Relaxed crystal structures

Mo2Ni3Ge (P63/mmc), relaxed in r2SCAN:
{"group": "P6_3/mmc", "cell": {"a": 4.771, "c": 7.563}, "sites": [["Mo", "4f", "1/3", "2/3", 0.0678], ["Ni", "6h", 0.8284, 0.6568, 0.25], ["Ge", "2a", 0, 0, 0]]}

Mo2Ni3Ge (P63/mmc), no spin, relaxed in r2SCAN:
{"group": "P6_3/mmc", "cell": {"a": 4.748, "c": 7.602}, "sites": [["Mo", "4f", "1/3", "2/3", 0.0657], ["Ni", "6h", 0.8286, 0.6572, 0.25], ["Ge", "2a", 0, 0, 0]]}

Mo2Ni3Ge (P63/mmc), relaxed in PBEsol:
{"group": "P6_3/mmc", "cell": {"a": 4.734, "c": 7.565}, "sites": [["Mo", "4f", "1/3", "2/3", 0.0656], ["Ni", "6h", 0.8285, 0.657, 0.25], ["Ge", "2a", 0, 0, 0]]}

NiRhAl2 (P4/mmm), relaxed in r2SCAN:
{"group": "P4/mmm", "cell": {"a": 2.939, "c": 5.796}, "sites": [["Ni", "1a", 0, 0, 0], ["Rh", "1b", 0, 0, 0.5], ["Al", "2h", 0.5, 0.5, 0.2391]]}

TiNi2Rh (P4/mmm), relaxed in r2SCAN:
{"group": "P4/mmm", "cell": {"a": 3.615, "c": 3.774}, "sites": [["Ti", "1a", 0, 0, 0], ["Ni", "2e", 0, 0.5, 0.5], ["Rh", "1c", 0.5, 0.5, 0]]}

Ni3Cu2Ga (Cmmm), relaxed in r2SCAN:
{"group": "Cmmm", "cell": {"a": 3.677, "b": 10.915, "c": 3.339}, "sites": [["Ni", "2a", 0, 0, 0], ["Ni", "4i", 0, 0.334, 0], ["Cu", "4j", 0, 0.1695, 0.5], ["Ga", "2c", 0.5, 0, 0.5]]}

LiNiSn (P63/mmc), relaxed in r2SCAN:
{"group": "P6_3/mmc", "cell": {"a": 4.429, "c": 5.351}, "sites": [["Li", "2a", 0, 0, 0], ["Ni", "2c", "1/3", "2/3", 0.25], ["Sn", "2d", "1/3", "2/3", 0.75]]}

LiNiSn (Pnma), relaxed in r2SCAN:
{"group": "Pnma", "cell": {"a": 8.378, "b": 4.181, "c": 5.772}, "sites": [["Li", "4c", -0.0672, 0.25, 0.6589], ["Ni", "4c", 0.0931, 0.25, 0.0515], ["Sn", "4c", 0.804, 0.25, 0.1496]]}

NaNiSn (Pnma), relaxed in r2SCAN:
{"group": "Pnma", "cell": {"a": 7.982, "b": 4.477, "c": 6.473}, "sites": [["Na", "4c", -0.038, 0.25, 0.6559], ["Ni", "4c", 0.1204, 0.25, 0.0581], ["Sn", "4c", 0.8111, 0.25, 0.1273]]}

NiRhAl2 (Fm-3m), relaxed in r2SCAN:
{"group": "Fm-3m", "cell": {"a": 5.865}, "sites": [["Ni", "4a", 0, 0, 0], ["Rh", "4b", 0.5, 0.5, 0.5], ["Al", "8c", 0.25, 0.25, 0.25]]}

Ni3Cu2Ga (P4/mmm), relaxed in r2SCAN:
{"group": "P4/mmm", "cell": {"a": 3.675, "c": 9.929}, "sites": [["Cu", "1a", 0, 0, 0], ["Cu", "1c", 0.5, 0.5, 0], ["Ni", "4i", 0, 0.5, 0.1658], ["Ga", "2g", 0, 0, 0.3301], ["Cu", "2h", 0.5, 0.5, 0.3326], ["Ni", "2e", 0, 0.5, 0.5]]}

Mo2Ni3Si (P63/mmc), relaxed in r2SCAN:
{"group": "P6_3/mmc", "cell": {"a": 4.725, "c": 7.468}, "sites": [["Mo", "4f", "1/3", "2/3", 0.0661], ["Ni", "6h", 0.8304, 0.6608, 0.25], ["Si", "2a", 0, 0, 0]]}

Mo2Ni3Ge (R-3m), relaxed in r2SCAN:
{"group": "R-3m", "cell": {"a": 4.75, "c": 11.425}, "sites": [["Mo", "6c", 0, 0, 0.376], ["Ni", "9d", 0.5, 0, 0.5], ["Ge", "3a", 0, 0, 0]]}
